Relaxed crystal structures

Ba3PbBi4O12 (P1), relaxed in r2SCAN:
{"group": "P1", "cell": {"a": 6.178, "b": 6.163, "c": 8.694, "alpha": 88.55, "beta": 90.26, "gamma": 90.32}, "sites": [["Pb", "1a", 0.9891, -0.0708, 0.2466], ["Ba", "1a", 0.5036, 0.5115, 0.25], ["Ba", "1a", 0.0028, 0.9752, 0.7469], ["Ba", "1a", 0.4943, 0.4838, 0.7513], ["Bi", "1a", 0.4953, -0.0064, -0.0007], ["Bi", "1a", 0, 0.4998, 0.5053], ["Bi", "1a", 0.0005, 0.4756, -0.0014], ["Bi", "1a", 0.4953, 0.0024, 0.498], ["O", "1a", 0.0656, 0.5538, 0.266], ["O", "1a", 0.426, 0.9794, 0.238], ["O", "1a", 0.9325, 0.52, 0.746], ["O", "1a", 0.5666, -0.0131, 0.7596], ["O", "1a", 0.6909, 0.2743, 0.0224], ["O", "1a", 0.7811, 0.7688, 0.4598], ["O", "1a", 0.2842, 0.7242, 0.9688], ["O", "1a", 0.2272, 0.2531, 0.5415], ["O", "1a", 0.2341, 0.2104, 0.9487], ["O", "1a", 0.2529, 0.7307, 0.5435], ["O", "1a", 0.7667, 0.783, 0.0468], ["O", "1a", 0.733, 0.2943, 0.4798]]}

Ba3PbBi4O12 (P1), relaxed in PBE0:
{"group": "P1", "cell": {"a": 6.154, "b": 6.153, "c": 8.675, "alpha": 88.3, "beta": 90.32, "gamma": 90.31}, "sites": [["Pb", "1a", 0.9886, -0.0746, 0.2455], ["Ba", "1a", 0.5044, 0.5123, 0.2489], ["Ba", "1a", 0.003, 0.9733, 0.7467], ["Ba", "1a", 0.4939, 0.4816, 0.7513], ["Bi", "1a", 0.4953, -0.0073, -0.0014], ["Bi", "1a", -0.0001, 0.5012, 0.5065], ["Bi", "1a", 0.0006, 0.4724, -0.003], ["Bi", "1a", 0.4951, 0.0024, 0.4985], ["O", "1a", 0.0659, 0.5544, 0.2698], ["O", "1a", 0.4284, 0.9784, 0.2353], ["O", "1a", 0.9325, 0.5197, 0.7464], ["O", "1a", 0.567, -0.011, 0.761], ["O", "1a", 0.6886, 0.272, 0.0212], ["O", "1a", 0.784, 0.7701, 0.4621], ["O", "1a", 0.2869, 0.7248, 0.9686], ["O", "1a", 0.223, 0.2549, 0.5431], ["O", "1a", 0.2337, 0.2069, 0.9478], ["O", "1a", 0.2518, 0.7295, 0.5455], ["O", "1a", 0.7649, 0.784, 0.0463], ["O", "1a", 0.7331, 0.3005, 0.4807]]}

Ba9PbBi16O34 (P1), relaxed in r2SCAN:
{"group": "P1", "cell": {"a": 13.059, "b": 13.408, "c": 7.776, "alpha": 101.91, "beta": 101.98, "gamma": 113.65}, "sites": [["Ba", "1a", 0.615, 0.154, 0.423], ["Ba", "1a", 0.2208, 0.3424, 0.39], ["Ba", "1a", 0.5359, 0.4263, 0.8361], ["Ba", "1a", 0.8545, 0.4842, 0.3165], ["Ba", "1a", 0.1718, 0.5759, 0.8181], ["Ba", "1a", 0.4574, 0.6655, 0.2155], ["Ba", "1a", 0.0825, 0.7825, 0.2091], ["Ba", "1a", 0.4012, 0.8838, 0.5661], ["Ba", "1a", 0.6657, 0.9314, 0.0803], ["Pb", "1a", 0.0559, 0.0364, 0.5071], ["Bi", "1a", 0.3671, 0.1602, 0.0587], ["Bi", "1a", 0.8978, 0.2587, 1.0114], ["Bi", "1a", 0.7622, 0.7032, 0.7652], ["Bi", "1a", -0.0017, 0.0156, 0.0079], ["Bi", "1a", 0.3267, 0.1188, 0.473], ["Bi", "1a", 0.6101, 0.1664, 0.915], ["Bi", "1a", 0.9227, 0.2508, 0.4515], ["Bi", "1a", 0.2267, 0.3384, 0.867], ["Bi", "1a", 0.5428, 0.4322, 0.3288], ["Bi", "1a", 0.8544, 0.4903, 0.794], ["Bi", "1a", 0.165, 0.5689, 0.2819], ["Bi", "1a", 0.453, 0.6464, 0.691], ["Bi", "1a", 0.7775, 0.7243, 0.2289], ["Bi", "1a", 0.0707, 0.7894, 0.664], ["Bi", "1a", 0.3721, 0.8787, 0.0565], ["Bi", "1a", 0.7152, 0.9522, 0.5875], ["O", "1a", 0.0863, -0.01, 0.2345], ["O", "1a", 0.5019, 0.2236, 0.6509], ["O", "1a", 0.7616, 0.1561, 0.1013], ["O", "1a", 0.0987, 0.3596, 0.6524], ["O", "1a", 0.4053, 0.3436, 0.0496], ["O", "1a", 0.7061, 0.5152, 0.6405], ["O", "1a", 0.0153, 0.5532, 1.1018], ["O", "1a", 0.6159, 0.6654, 0.8689], ["O", "1a", 0.9254, 0.7155, 0.4139], ["O", "1a", 0.5036, 0.9106, 0.2877], ["O", "1a", 1.0015, 0.1634, 0.158], ["O", "1a", 0.224, 0.2025, 0.5963], ["O", "1a", 0.5516, 0.2446, 0.1611], ["O", "1a", 0.8352, 0.3476, 0.5426], ["O", "1a", 0.214, 0.4726, 0.0807], ["O", "1a", 0.4539, 0.5191, 0.4288], ["O", "1a", 0.8545, 0.6732, 0.9857], ["O", "1a", 0.1658, 0.7234, 0.5441], ["O", "1a", 0.4177, 0.7387, 0.9208], ["O", "1a", 0.6824, 0.8143, 0.3403], ["O", "1a", 0.3725, 1.0418, 0.224], ["O", "1a", 0.6251, 0.0475, 0.6804], ["O", "1a", 0.8349, 0.8896, -0.0127], ["O", "1a", 0.1481, 0.9342, 0.5645], ["O", "1a", 0.4857, -0.0131, 0.9445], ["O", "1a", 0.7699, 0.0661, 0.4396], ["O", "1a", 0.3442, 0.2346, 0.3118], ["O", "1a", 0.7728, 0.3308, 0.9684], ["O", "1a", -0.0122, 0.3703, 0.2845], ["O", "1a", 0.3478, 0.4654, 0.7965], ["O", "1a", 0.6571, 0.5535, 0.2038], ["O", "1a", 0.9833, 0.6036, 0.7052], ["O", "1a", 0.2653, 0.7157, 0.2196], ["O", "1a", 0.5378, 0.7894, 0.6033]]}

Ba4Bi3ReO12 (R3c), relaxed in r2SCAN:
{"group": "R3c", "cell": {"a": 12.907, "c": 14.635}, "sites": [["Re", "6a", 0, 0, -0.012], ["Bi", "18b", 0.4889, -0.0325, 0.017], ["Ba", "6a", 0, 0, 0.2419], ["Ba", "18b", 0.5084, -0.0039, 0.2716], ["O", "18b", 0.6937, -0.0343, 0.2488], ["O", "18b", 0.2025, -0.0175, 0.2516], ["O", "18b", 0.6711, 0.4535, 0.2365], ["O", "18b", 0.2193, 0.5404, 0.2189]]}

Ba11PbBi8Te4O36 (P1), relaxed in r2SCAN:
{"group": "P1", "cell": {"a": 12.322, "b": 6.222, "c": 14.947, "alpha": 90.21, "beta": 89.7, "gamma": 120.3}, "sites": [["Pb", "1a", 0.34, 0.2914, 0.0841], ["Ba", "1a", 0.8297, 0.3204, 0.0756], ["Ba", "1a", 0.3278, 0.3321, 0.5779], ["Ba", "1a", 0.8348, 0.34, 0.5827], ["Ba", "1a", 0.166, 0.6577, 0.42], ["Ba", "1a", 0.6722, 0.6616, 0.422], ["Ba", "1a", 0.1747, 0.6802, 0.9239], ["Ba", "1a", 0.6523, 0.6635, 0.9158], ["Ba", "1a", 0.0057, 0.0063, 0.2454], ["Ba", "1a", 0.5061, 0.0037, 0.2544], ["Ba", "1a", -0.0022, -0.004, 0.7534], ["Ba", "1a", 0.4961, -0.0019, 0.7444], ["Bi", "1a", 0.1738, 0.6671, 0.1659], ["Bi", "1a", 0.6713, 0.6709, 0.1689], ["Bi", "1a", 0.3405, 0.3421, 0.3297], ["Bi", "1a", 0.8402, 0.3395, 0.3302], ["Bi", "1a", 0.1643, 0.6632, 0.6695], ["Bi", "1a", 0.664, 0.6648, 0.6692], ["Bi", "1a", 0.3282, 0.3325, 0.834], ["Bi", "1a", 0.8312, 0.3311, 0.8333], ["Te", "1a", 0.0027, 0.0029, -0.001], ["Te", "1a", 0.4989, -0.0001, 0.0024], ["Te", "1a", 0.0012, 0, 0.5], ["Te", "1a", 0.4997, -0.0053, 0.5002], ["O", "1a", 0.2893, 0.0478, 0.2249], ["O", "1a", 0.7816, 0.0389, 0.2309], ["O", "1a", 0.012, 0.5804, 0.2569], ["O", "1a", 0.5187, 0.5858, 0.2632], ["O", "1a", 0.2356, 0.497, 0.2635], ["O", "1a", 0.736, 0.4939, 0.2631], ["O", "1a", 0.231, -0.0305, 0.7676], ["O", "1a", 0.7189, -0.0162, 0.7583], ["O", "1a", -0.007, 0.4285, 0.7466], ["O", "1a", 0.5, 0.438, 0.7532], ["O", "1a", 0.2683, 0.5055, 0.7344], ["O", "1a", 0.7748, 0.5358, 0.7453], ["O", "1a", 0.0445, 0.2888, 0.0748], ["O", "1a", 0.544, 0.2489, 0.0964], ["O", "1a", 0.3509, 0.7713, 0.0701], ["O", "1a", 0.8779, 0.7895, 0.0861], ["O", "1a", 0.1293, 0.9529, 0.0607], ["O", "1a", 0.5992, 0.8808, 0.0587], ["O", "1a", 0.4499, 0.7621, 0.9057], ["O", "1a", 0.9614, 0.7143, 0.925], ["O", "1a", 0.1281, 0.2131, 0.9113], ["O", "1a", 0.6451, 0.2331, 0.9332], ["O", "1a", 0.3998, 0.1358, 0.95], ["O", "1a", 0.8808, 0.0581, 0.937], ["O", "1a", 0.1493, 0.0741, 0.4296], ["O", "1a", 0.644, 0.066, 0.427], ["O", "1a", 0.3957, 0.684, 0.4356], ["O", "1a", 0.9044, 0.6776, 0.4419], ["O", "1a", 0.4545, 0.1744, 0.4159], ["O", "1a", 0.9519, 0.1559, 0.4089], ["O", "1a", 0.3551, 0.9252, 0.5739], ["O", "1a", 0.854, 0.9286, 0.5708], ["O", "1a", 0.0975, 0.3216, 0.5594], ["O", "1a", 0.6021, 0.3013, 0.5667], ["O", "1a", 0.0514, 0.8447, 0.591], ["O", "1a", 0.5423, 0.8105, 0.5845]]}

Ba5Bi7O18 (P1), relaxed in r2SCAN:
{"group": "P1", "cell": {"a": 8.753, "b": 13.99, "c": 8.766, "alpha": 89.7, "beta": 89.82, "gamma": 70.97}, "sites": [["Ba", "1a", 0.667, 0.167, 0.25], ["Ba", "1a", -0.034, 0.5211, 0.2425], ["Ba", "1a", 0.4851, 0.5301, 0.2517], ["Ba", "1a", 0.811, 0.8472, 0.2469], ["Ba", "1a", 0.3132, 0.8524, 0.2428], ["Ba", "1a", 0.1228, 0.1611, 0.7399], ["Ba", "1a", 0.646, 0.1662, 0.7333], ["Ba", "1a", -0.0579, 0.5263, 0.7391], ["Ba", "1a", 0.8083, 0.8408, 0.7483], ["Ba", "1a", 0.3022, 0.8348, 0.7489], ["Bi", "1a", 0.1548, 0.208, 0.1726], ["Bi", "1a", 0.4331, 0.4807, 0.6915], ["Bi", "1a", -0.0248, 0.0081, -0.0058], ["Bi", "1a", 0.4688, 0.0096, -0.0061], ["Bi", "1a", 0.7948, 0.3544, -0.0256], ["Bi", "1a", 0.3173, 0.3607, -0.0094], ["Bi", "1a", 0.6441, 0.6825, -0.0004], ["Bi", "1a", 0.147, 0.6757, 0.0009], ["Bi", "1a", -0.0218, 0.0071, 0.4932], ["Bi", "1a", 0.471, 0.0098, 0.4986], ["Bi", "1a", 0.8024, 0.3445, 0.4867], ["Bi", "1a", 0.288, 0.3244, 0.4791], ["Bi", "1a", 0.6367, 0.6845, 0.4964], ["Bi", "1a", 0.1434, 0.6825, 0.4943], ["O", "1a", 0.2309, -0.0239, 0.9719], ["O", "1a", 0.7184, 1.0432, 0.0066], ["O", "1a", 0.0619, 0.3509, 0.0561], ["O", "1a", 0.5592, 0.3591, 0.8804], ["O", "1a", 0.8963, 0.6647, 0.9798], ["O", "1a", 0.3981, 0.6978, 0.0296], ["O", "1a", 0.2426, -0.0084, 0.5334], ["O", "1a", 0.7059, 1.023, 0.478], ["O", "1a", 0.0389, 0.3372, 0.4121], ["O", "1a", 0.5511, 0.3521, 0.5483], ["O", "1a", 0.9113, 0.6665, 0.5099], ["O", "1a", 0.3719, 0.7044, 0.4649], ["O", "1a", 0.9396, 0.1672, 0.0084], ["O", "1a", 0.3099, 0.1724, 0.974], ["O", "1a", 0.7291, 0.5198, 0.9939], ["O", "1a", 0.2424, 0.5103, 0.08], ["O", "1a", 0.5921, 0.8391, 0.0309], ["O", "1a", 0.0182, 0.851, 0.9693], ["O", "1a", 0.8576, 0.188, 0.5048], ["O", "1a", 0.3786, 0.171, 0.5634], ["O", "1a", 0.7287, 0.5031, 0.493], ["O", "1a", 0.2663, 0.5231, 0.4767], ["O", "1a", 0.5771, 0.8494, 0.4654], ["O", "1a", 0.0366, 0.8426, 0.5281], ["O", "1a", -0.0122, 0.9856, 0.2339], ["O", "1a", 0.4404, 0.0279, 0.2612], ["O", "1a", 0.7257, 0.3483, 0.2548], ["O", "1a", 0.3496, 0.2737, 0.2544], ["O", "1a", 0.6709, 0.6667, 0.2425], ["O", "1a", 0.1082, 0.7038, 0.2557], ["O", "1a", 0.9495, 0.0243, 0.7519], ["O", "1a", 0.5121, 0.9893, 0.7395], ["O", "1a", 0.882, 0.3438, 0.7258], ["O", "1a", 0.2488, 0.4186, 0.7589], ["O", "1a", 0.627, 0.7048, 0.761], ["O", "1a", 0.1711, 0.667, 0.733]]}

KBa2Bi5O12 (P1), relaxed in r2SCAN:
{"group": "P1", "cell": {"a": 6.152, "b": 6.193, "c": 8.638, "alpha": 87.41, "beta": 89.99, "gamma": 90.42}, "sites": [["K", "1a", 0.506, 0.499, 0.249], ["Ba", "1a", -0.0045, 0.9747, 0.7445], ["Ba", "1a", 0.494, 0.4852, 0.751], ["Bi", "1a", 0.988, 0.8997, 0.2379], ["Bi", "1a", 0.4879, 0.9852, -0.0015], ["Bi", "1a", 0.0048, 0.5, 0.5083], ["Bi", "1a", 0.0024, 0.4593, 0.9976], ["Bi", "1a", 0.4902, 0.0057, 0.4925], ["O", "1a", 0.0712, 0.5665, 0.2665], ["O", "1a", 0.3906, 0.978, 0.2345], ["O", "1a", 0.9317, 0.5275, 0.7491], ["O", "1a", 0.5609, 0.9616, 0.7576], ["O", "1a", 0.7005, 0.2492, 0.0114], ["O", "1a", 0.801, 0.786, 0.4497], ["O", "1a", 0.2644, 0.7298, 0.9679], ["O", "1a", 0.2315, 0.2541, 0.5451], ["O", "1a", 0.2349, 0.21, 0.9371], ["O", "1a", 0.2518, 0.735, 0.5463], ["O", "1a", 0.7674, 0.7803, 0.0576], ["O", "1a", 0.7424, 0.2941, 0.492]]}

Ba11PbBi8W4O36 (P1), relaxed in r2SCAN:
{"group": "P1", "cell": {"a": 12.326, "b": 6.222, "c": 14.889, "alpha": 90.33, "beta": 88.93, "gamma": 119.97}, "sites": [["Pb", "1a", 0.3316, 0.2837, 0.0842], ["Ba", "1a", 0.8364, 0.3064, 0.0847], ["Ba", "1a", 0.3184, 0.3269, 0.581], ["Ba", "1a", 0.8439, 0.3722, 0.592], ["Ba", "1a", 0.1689, 0.6703, 0.4142], ["Ba", "1a", 0.6685, 0.6367, 0.4163], ["Ba", "1a", 0.184, 0.6912, 0.9187], ["Ba", "1a", 0.6492, 0.6853, 0.9075], ["Ba", "1a", 0.0099, -0.006, 0.2445], ["Ba", "1a", 0.4984, -0.0178, 0.2539], ["Ba", "1a", 0.0021, 0.0212, 0.7631], ["Ba", "1a", 0.4922, 0.0121, 0.7321], ["Bi", "1a", 0.1738, 0.6642, 0.1626], ["Bi", "1a", 0.6634, 0.6296, 0.1675], ["Bi", "1a", 0.3359, 0.339, 0.333], ["Bi", "1a", 0.841, 0.3064, 0.3312], ["Bi", "1a", 0.1642, 0.6707, 0.6648], ["Bi", "1a", 0.664, 0.6937, 0.663], ["Bi", "1a", 0.3308, 0.3418, 0.8373], ["Bi", "1a", 0.8334, 0.3647, 0.8395], ["W", "1a", 0.0027, -0.0165, 0.0018], ["W", "1a", 0.507, 0.0347, 0.0059], ["W", "1a", -0.0035, 0.0183, 0.4968], ["W", "1a", 0.4977, -0.0239, 0.4965], ["O", "1a", 0.2643, 0.015, 0.234], ["O", "1a", 0.7891, 0.0054, 0.2408], ["O", "1a", -0.003, 0.5483, 0.2471], ["O", "1a", 0.5223, 0.5763, 0.2651], ["O", "1a", 0.2454, 0.5093, 0.264], ["O", "1a", 0.7197, 0.4333, 0.2537], ["O", "1a", 0.2492, 0.0002, 0.7699], ["O", "1a", 0.7172, 0.0169, 0.739], ["O", "1a", -0.0104, 0.4469, 0.7522], ["O", "1a", 0.5053, 0.465, 0.7495], ["O", "1a", 0.2534, 0.5048, 0.7319], ["O", "1a", 0.7808, 0.5806, 0.7638], ["O", "1a", 0.044, 0.2541, 0.0774], ["O", "1a", 0.5111, 0.2489, 0.1112], ["O", "1a", 0.3479, 0.8008, 0.058], ["O", "1a", 0.8909, 0.767, 0.0885], ["O", "1a", 0.1365, 0.929, 0.0555], ["O", "1a", 0.5924, 0.9098, 0.0677], ["O", "1a", 0.4801, 0.8536, 0.9017], ["O", "1a", 0.9685, 0.6938, 0.9227], ["O", "1a", 0.133, 0.1972, 0.9135], ["O", "1a", 0.6599, 0.3115, 0.9675], ["O", "1a", 0.4112, 0.1984, 0.9482], ["O", "1a", 0.8845, 0.0286, 0.94], ["O", "1a", 0.1561, 0.0919, 0.4412], ["O", "1a", 0.6231, 0.0082, 0.417], ["O", "1a", 0.3808, 0.6572, 0.4406], ["O", "1a", 0.9127, 0.7136, 0.4364], ["O", "1a", 0.4522, 0.1547, 0.4191], ["O", "1a", 0.9801, 0.2021, 0.3952], ["O", "1a", 0.3548, 0.9141, 0.5782], ["O", "1a", 0.8413, 0.9704, 0.5431], ["O", "1a", 0.0863, 0.3528, 0.5594], ["O", "1a", 0.605, 0.2597, 0.564], ["O", "1a", 0.0277, 0.8767, 0.5973], ["O", "1a", 0.5332, 0.7691, 0.5813]]}

Ba5PbBi6O17F (P1), relaxed in r2SCAN:
{"group": "P1", "cell": {"a": 8.782, "b": 13.912, "c": 8.767, "alpha": 88.87, "beta": 89.21, "gamma": 71.07}, "sites": [["Ba", "1a", 0.66, 0.17, 0.25], ["Ba", "1a", 0.9473, 0.5247, 0.2565], ["Ba", "1a", 0.4871, 0.5349, 0.2613], ["Ba", "1a", 0.7966, 0.8552, 0.2491], ["Ba", "1a", 0.3137, 0.8566, 0.249], ["Ba", "1a", 0.123, 0.1736, 0.7354], ["Ba", "1a", 0.6381, 0.1681, 0.7368], ["Ba", "1a", 0.9362, 0.5268, 0.7457], ["Ba", "1a", 0.8002, 0.8505, 0.7607], ["Ba", "1a", 0.3049, 0.8453, 0.7547], ["Pb", "1a", 0.1312, 0.2049, 0.2479], ["Pb", "1a", 0.3988, 0.4981, 0.7073], ["Bi", "1a", 0.9746, 0.0149, 0.9987], ["Bi", "1a", 0.4597, 0.0225, 0.9971], ["Bi", "1a", 0.8086, 0.3479, 1.0022], ["Bi", "1a", 0.2958, 0.3351, 0.9998], ["Bi", "1a", 0.6395, 0.689, 0.0084], ["Bi", "1a", 0.1382, 0.6897, 0.0103], ["Bi", "1a", 0.9749, 0.0119, 0.4997], ["Bi", "1a", 0.4705, 0.0155, 0.5039], ["Bi", "1a", 0.7961, 0.3475, 0.5013], ["Bi", "1a", 0.3004, 0.3399, 0.4831], ["Bi", "1a", 0.6312, 0.6903, 0.5081], ["Bi", "1a", 0.1358, 0.691, 0.5004], ["F", "1a", 0.5828, 0.2791, 0.984], ["F", "1a", 0.232, 0.5093, 0.1401], ["O", "1a", 0.2243, 0.9911, 0.9755], ["O", "1a", 0.7281, 0.0261, 0.0101], ["O", "1a", 0.0452, 0.3477, 0.0663], ["O", "1a", 0.8887, 0.6793, 1.0034], ["O", "1a", 0.3944, 0.7019, 0.032], ["O", "1a", 0.2397, 1.0013, 0.5322], ["O", "1a", 0.7089, 0.0229, 0.4912], ["O", "1a", 0.0439, 0.336, 0.4346], ["O", "1a", 0.5563, 0.3493, 0.5568], ["O", "1a", 0.9098, 0.6677, 0.5033], ["O", "1a", 0.3653, 0.7139, 0.4865], ["O", "1a", 0.9234, 0.1749, 0.0186], ["O", "1a", 0.3433, 0.1868, 0.9195], ["O", "1a", 0.7289, 0.5278, 1.013], ["O", "1a", 0.5758, 0.8488, 0.0306], ["O", "1a", 0.0402, 0.8498, 0.9614], ["O", "1a", 0.8643, 0.1884, 0.4995], ["O", "1a", 0.3813, 0.1785, 0.548], ["O", "1a", 0.7336, 0.5061, 0.4942], ["O", "1a", 0.2681, 0.5338, 0.4788], ["O", "1a", 0.5741, 0.854, 0.4792], ["O", "1a", 0.0351, 0.8465, 0.5526], ["O", "1a", 0.9864, 0.9867, 0.2364], ["O", "1a", 0.4568, 0.0265, 0.2665], ["O", "1a", 0.7385, 0.353, 0.2598], ["O", "1a", 0.3441, 0.2693, 0.2254], ["O", "1a", 0.6513, 0.6793, 0.253], ["O", "1a", 0.1107, 0.7252, 0.2628], ["O", "1a", 0.9505, 0.0316, 0.7575], ["O", "1a", 0.5029, 0.9925, 0.745], ["O", "1a", 0.8659, 0.3443, 0.7358], ["O", "1a", 0.2381, 0.3944, 0.7202], ["O", "1a", 0.6346, 0.708, 0.7698], ["O", "1a", 0.1558, 0.6575, 0.74]]}

Ba7Bi2V6O25 (P1), relaxed in r2SCAN:
{"group": "P1", "cell": {"a": 10.104, "b": 10.028, "c": 7.853, "alpha": 102.34, "beta": 63.48, "gamma": 120.26}, "sites": [["Ba", "1a", 0.333, 0.667, 0], ["Ba", "1a", 0.2043, 0.0116, 0.3543], ["Ba", "1a", 0.5392, 0.6943, 0.3815], ["Ba", "1a", 0.8684, 0.3533, 0.3906], ["Ba", "1a", 0.7815, 0.0219, 0.6398], ["Ba", "1a", 0.4488, 0.3483, 0.6094], ["Ba", "1a", 0.1295, 0.6927, 0.6143], ["Bi", "1a", 0.0291, -0.009, -0.068], ["Bi", "1a", 0.6376, 0.3247, 1.039], ["V", "1a", 0.2526, 0.3496, 0.2142], ["V", "1a", 0.6052, 0.02, 0.2172], ["V", "1a", 0.9163, 0.6963, 0.2133], ["V", "1a", 0.7302, 0.6769, 0.7758], ["V", "1a", 0.0649, 0.3552, 0.791], ["V", "1a", 0.3979, 0.0352, 0.8148], ["O", "1a", 0.2243, 0.0391, 1.0258], ["O", "1a", 0.3065, 0.3672, -0.0188], ["O", "1a", 0.7179, -0.0051, -0.0075], ["O", "1a", -0.0142, 0.7352, 0.9752], ["O", "1a", 0.4995, 1.0846, 0.9874], ["O", "1a", 1.0033, 0.3916, 0.0251], ["O", "1a", 0.6258, 0.6584, 0.0138], ["O", "1a", 0.0615, 0.2011, 0.3217], ["O", "1a", 0.4023, 0.3311, 0.2587], ["O", "1a", 0.2371, 0.5133, 0.314], ["O", "1a", 0.4078, 0.8647, 0.2951], ["O", "1a", 0.7008, 0.0172, 0.3445], ["O", "1a", 0.6076, 0.2061, 0.2658], ["O", "1a", 0.7293, 0.5283, 0.2848], ["O", "1a", 0.0597, 0.6933, 0.2723], ["O", "1a", 0.8795, 0.8437, 0.3298], ["O", "1a", 0.9251, 0.8445, 0.7026], ["O", "1a", 0.6038, 0.6822, 0.6889], ["O", "1a", 0.7667, 0.524, 0.6843], ["O", "1a", 0.5628, 0.1914, 0.6768], ["O", "1a", 0.2527, 1.0123, 0.6914], ["O", "1a", 0.4065, 0.8662, 0.7338], ["O", "1a", 0.2546, 0.5122, 0.6823], ["O", "1a", 0.9175, 0.3376, 0.7217], ["O", "1a", 0.0916, 0.1903, 0.7273]]}

Ba3PbBi4O12 (R-3), relaxed in r2SCAN:
{"group": "R-3", "cell": {"a": 12.359, "c": 14.921}, "sites": [["Ba", "18f", 0.0086, 0.5036, 0.2496], ["Pb", "6c", 0, 0, 0.2258], ["Bi", "3a", 0, 0, 0], ["Bi", "3b", 0, 0, 0.5], ["Bi", "9d", 0.5, 0, 0.5], ["Bi", "9e", 0.5, 0, 0], ["O", "18f", 0.0026, 0.7182, 0.7372], ["O", "18f", 0.0128, 0.7943, 0.2472], ["O", "18f", 0.0393, 0.8865, 0.9142], ["O", "18f", 0.0697, 0.1834, 0.4232]]}
